Relaxed crystal structures

LiZrIrSn (F-43m), relaxed in r2SCANh:
{"group": "F-43m", "cell": {"a": 6.442}, "sites": [["Sn", "4a", 0, 0, 0], ["Zr", "4b", 0.5, 0.5, 0.5], ["Ir", "4c", 0.25, 0.25, 0.25], ["Li", "4d", 0.75, 0.75, 0.75]]}

Li2Mg2Zr2Ir2Sn3 (P-3m1), relaxed in r2SCANh:
{"group": "P-3m1", "cell": {"a": 4.527, "c": 11.942}, "sites": [["Sn", "1a", 0, 0, 0], ["Sn", "2d", "1/3", "2/3", 0.3006], ["Ir", "2d", "1/3", "2/3", 0.0691], ["Zr", "2d", "2/3", "1/3", 0.1632], ["Li", "2c", 0, 0, 0.3606], ["Mg", "2d", "2/3", "1/3", 0.4326]]}

Li2Mg2Zr2Ir2Sn3 (P3m1), no spin, relaxed in r2SCANh:
{"group": "P3m1", "cell": {"a": 4.56, "c": 11.698}, "sites": [["Sn", "1a", 0, 0, 0], ["Ir", "1b", "1/3", "2/3", 0.0925], ["Zr", "1c", "2/3", "1/3", 0.1596], ["Li", "1a", 0, 0, 0.2352], ["Sn", "1b", "1/3", "2/3", 0.3241], ["Ir", "1c", "2/3", "1/3", 0.3962], ["Zr", "1a", 0, 0, 0.4775], ["Li", "1b", "1/3", "2/3", 0.5909], ["Sn", "1c", "2/3", "1/3", 0.636], ["Mg", "1a", 0, 0, 0.746], ["Mg", "1c", "2/3", "1/3", 0.8994]]}

Li5Sc4ZrIr4AlSn5 (I-4), relaxed in r2SCANh:
{"group": "I-4", "cell": {"a": 10.245, "c": 6.489}, "sites": [["Sn", "2a", 0, 0, 0], ["Sn", "8g", 0.2027, 0.3963, -0.0068], ["Zr", "2b", 0, 0, 0.5], ["Sc", "8g", 0.2108, 0.3952, 0.5125], ["Al", "2c", 0, 0.5, 0.25], ["Ir", "8g", 0.1979, 0.9016, 0.253], ["Li", "2d", 0, 0.5, 0.75], ["Li", "8g", 0.203, 0.908, 0.7474]]}

Li5Zr5Os4AlSn5 (I-4), relaxed in r2SCANh:
{"group": "I-4", "cell": {"a": 10.283, "c": 6.509}, "sites": [["Sn", "2a", 0, 0, 0], ["Sn", "8g", 0.2069, 0.3978, -0.0078], ["Zr", "2b", 0, 0, 0.5], ["Zr", "8g", 0.2085, 0.3961, 0.5114], ["Al", "2c", 0, 0.5, 0.25], ["Os", "8g", 0.2016, 0.8994, 0.2482], ["Li", "2d", 0, 0.5, 0.75], ["Li", "8g", 0.2006, 0.9085, 0.7479]]}

Li6MgHf4Ir4Sn5 (I-4), relaxed in r2SCAN:
{"group": "I-4", "cell": {"a": 10.192, "c": 6.429}, "sites": [["Sn", "2a", 0, 0, 0], ["Sn", "8g", 0.1985, 0.4049, 0.0099], ["Mg", "2b", 0, 0, 0.5], ["Hf", "8g", 0.205, 0.3967, 0.5065], ["Li", "2c", 0, 0.5, 0.25], ["Ir", "8g", 0.2072, 0.8974, 0.2374], ["Li", "2d", 0, 0.5, 0.75], ["Li", "8g", 0.1893, 0.9036, 0.7375]]}

Li5Sc4TaIr4ZnSn5 (I-4), relaxed in r2SCANh:
{"group": "I-4", "cell": {"a": 10.155, "c": 6.427}, "sites": [["Sn", "2a", 0, 0, 0], ["Sn", "8g", 0.1973, 0.3945, -0.0043], ["Ta", "2b", 0, 0, 0.5], ["Sc", "8g", 0.2073, 0.3971, 0.5055], ["Zn", "2c", 0, 0.5, 0.25], ["Ir", "8g", 0.1916, 0.9057, 0.2628], ["Li", "2d", 0, 0.5, 0.75], ["Li", "8g", 0.1965, 0.9062, 0.7412]]}

Li5Sc4WIr4CuSn5 (I-4), relaxed in r2SCANh:
{"group": "I-4", "cell": {"a": 10.094, "c": 6.378}, "sites": [["Sn", "2a", 0, 0, 0], ["Sn", "8g", 0.1921, 0.3941, -0.0012], ["W", "2b", 0, 0, 0.5], ["Sc", "8g", 0.204, 0.398, 0.5007], ["Cu", "2c", 0, 0.5, 0.25], ["Ir", "8g", 0.1884, 0.9075, 0.2685], ["Li", "2d", 0, 0.5, 0.75], ["Li", "8g", 0.1933, 0.9048, 0.7369]]}

Li5Sc4WIr4AuSn5 (I-4), relaxed in r2SCANh:
{"group": "I-4", "cell": {"a": 10.146, "c": 6.418}, "sites": [["Sn", "2a", 0, 0, 0], ["Sn", "8g", 0.1973, 0.391, -0.0096], ["W", "2b", 0, 0, 0.5], ["Sc", "8g", 0.2055, 0.3971, 0.5028], ["Au", "2c", 0, 0.5, 0.25], ["Ir", "8g", 0.1875, 0.9075, 0.2687], ["Li", "2d", 0, 0.5, 0.75], ["Li", "8g", 0.1964, 0.9099, 0.7384]]}

Li5Sc4MoIr4AuSn5 (I-4), relaxed in r2SCANh:
{"group": "I-4", "cell": {"a": 10.14, "c": 6.416}, "sites": [["Sn", "2a", 0, 0, 0], ["Sn", "8g", 0.198, 0.3914, -0.0094], ["Mo", "2b", 0, 0, 0.5], ["Sc", "8g", 0.2053, 0.3971, 0.5031], ["Au", "2c", 0, 0.5, 0.25], ["Ir", "8g", 0.1891, 0.9065, 0.2665], ["Li", "2d", 0, 0.5, 0.75], ["Li", "8g", 0.1957, 0.9101, 0.7383]]}

Li5Sc4TaIr4HgSn5 (I-4), relaxed in r2SCAN:
{"group": "I-4", "cell": {"a": 10.236, "c": 6.488}, "sites": [["Sn", "2a", 0, 0, 0], ["Sn", "8g", 0.2027, 0.391, -0.013], ["Ta", "2b", 0, 0, 0.5], ["Sc", "8g", 0.2086, 0.3963, 0.5073], ["Hg", "2c", 0, 0.5, 0.25], ["Ir", "8g", 0.1904, 0.9059, 0.2635], ["Li", "2d", 0, 0.5, 0.75], ["Li", "8g", 0.199, 0.9112, 0.7427]]}

Li5Sc4TiIr4InSn5 (I-4), relaxed in r2SCAN:
{"group": "I-4", "cell": {"a": 10.262, "c": 6.51}, "sites": [["Sn", "2a", 0, 0, 0], ["Sn", "8g", 0.2063, 0.391, -0.0141], ["Ti", "2b", 0, 0, 0.5], ["Sc", "8g", 0.2131, 0.3945, 0.5125], ["In", "2c", 0, 0.5, 0.25], ["Ir", "8g", 0.1928, 0.9051, 0.2606], ["Li", "2d", 0, 0.5, 0.75], ["Li", "8g", 0.1968, 0.916, 0.7385]]}

Li5Sc4TiIr4InSn5 (I-4), relaxed in r2SCANh:
{"group": "I-4", "cell": {"a": 10.236, "c": 6.491}, "sites": [["Sn", "2a", 0, 0, 0], ["Sn", "8g", 0.2064, 0.3914, -0.0137], ["Ti", "2b", 0, 0, 0.5], ["Sc", "8g", 0.2132, 0.3943, 0.5125], ["In", "2c", 0, 0.5, 0.25], ["Ir", "8g", 0.193, 0.9051, 0.2605], ["Li", "2d", 0, 0.5, 0.75], ["Li", "8g", 0.1967, 0.9157, 0.7387]]}

Li5Sc4TiIr4TlSn5 (I-4), relaxed in r2SCANh:
{"group": "I-4", "cell": {"a": 10.24, "c": 6.5}, "sites": [["Sn", "2a", 0, 0, 0], ["Sn", "8g", 0.2085, 0.3904, -0.0166], ["Ti", "2b", 0, 0, 0.5], ["Sc", "8g", 0.212, 0.3948, 0.5112], ["Tl", "2c", 0, 0.5, 0.25], ["Ir", "8g", 0.193, 0.9049, 0.2605], ["Li", "2d", 0, 0.5, 0.75], ["Li", "8g", 0.1962, 0.9165, 0.7408]]}

Li5Sc4TiRh4TlSn5 (I-4), relaxed in r2SCAN:
{"group": "I-4", "cell": {"a": 10.259, "c": 6.518}, "sites": [["Sn", "2a", 0, 0, 0], ["Sn", "8g", 0.2088, 0.3905, -0.0161], ["Ti", "2b", 0, 0, 0.5], ["Sc", "8g", 0.2123, 0.3946, 0.5124], ["Tl", "2c", 0, 0.5, 0.25], ["Rh", "8g", 0.1933, 0.9049, 0.2609], ["Li", "2d", 0, 0.5, 0.75], ["Li", "8g", 0.1975, 0.9161, 0.7421]]}

Li5Sc4NbRh4HgSn5 (I-4), relaxed in r2SCAN:
{"group": "I-4", "cell": {"a": 10.225, "c": 6.483}, "sites": [["Sn", "2a", 0, 0, 0], ["Sn", "8g", 0.204, 0.3916, -0.0124], ["Nb", "2b", 0, 0, 0.5], ["Sc", "8g", 0.2086, 0.3961, 0.5086], ["Hg", "2c", 0, 0.5, 0.25], ["Rh", "8g", 0.1918, 0.9052, 0.2619], ["Li", "2d", 0, 0.5, 0.75], ["Li", "8g", 0.1994, 0.9111, 0.7437]]}

Li5Sc4NbRh4CdSn5 (I-4), relaxed in r2SCANh:
{"group": "I-4", "cell": {"a": 10.211, "c": 6.463}, "sites": [["Sn", "2a", 0, 0, 0], ["Sn", "8g", 0.2021, 0.3924, -0.0096], ["Nb", "2b", 0, 0, 0.5], ["Sc", "8g", 0.211, 0.3953, 0.5108], ["Cd", "2c", 0, 0.5, 0.25], ["Rh", "8g", 0.1913, 0.9057, 0.2623], ["Li", "2d", 0, 0.5, 0.75], ["Li", "8g", 0.1997, 0.911, 0.7407]]}

Li5Sc4NbRh4CdSn5 (Cm), relaxed in r2SCANh:
{"group": "Im", "cell": {"a": 22.795, "b": 4.559, "c": 6.482, "beta": 90.09}, "sites": [["Sn", "2a", 0, 0, -0.015], ["Sn", "2a", 0.199, 0, 0.0059], ["Sn", "2a", 0.3922, 0, 0.0013], ["Sn", "2a", 0.6011, 0, 0.009], ["Sn", "2a", 0.7986, 0, -0.0039], ["Sc", "2a", -0.0015, 0, 0.5194], ["Nb", "2a", 0.1984, 0, 0.5041], ["Sc", "2a", 0.3917, 0, 0.4868], ["Sc", "2a", 0.6047, 0, 0.49], ["Sc", "2a", 0.7976, 0, 0.5008], ["Cd", "2a", 0.4979, 0, 0.7498], ["Rh", "2a", 0.1031, 0, 0.7424], ["Rh", "2a", 0.2921, 0, 0.7357], ["Rh", "2a", 0.6973, 0, 0.7685], ["Rh", "2a", 0.8994, 0, 0.7474], ["Li", "2a", 0.1016, 0, 0.2542], ["Li", "2a", 0.2933, 0, 0.2529], ["Li", "2a", 0.4954, 0, 0.251], ["Li", "2a", 0.7033, 0, 0.2432], ["Li", "2a", 0.8961, 0, 0.2474]]}

Li5Sc4NbRh4CdSn5 (I-4), relaxed in r2SCANh:
{"group": "I-4", "cell": {"a": 10.233, "c": 6.568}, "sites": [["Cd", "2a", 0, 0, 0], ["Sn", "8g", 0.2096, 0.39, -0.0215], ["Nb", "2b", 0, 0, 0.5], ["Sc", "8g", 0.2177, 0.3958, 0.5145], ["Sn", "2c", 0, 0.5, 0.25], ["Rh", "8g", 0.1981, 0.9007, 0.2702], ["Li", "2d", 0, 0.5, 0.75], ["Li", "8g", 0.201, 0.9181, 0.7436]]}
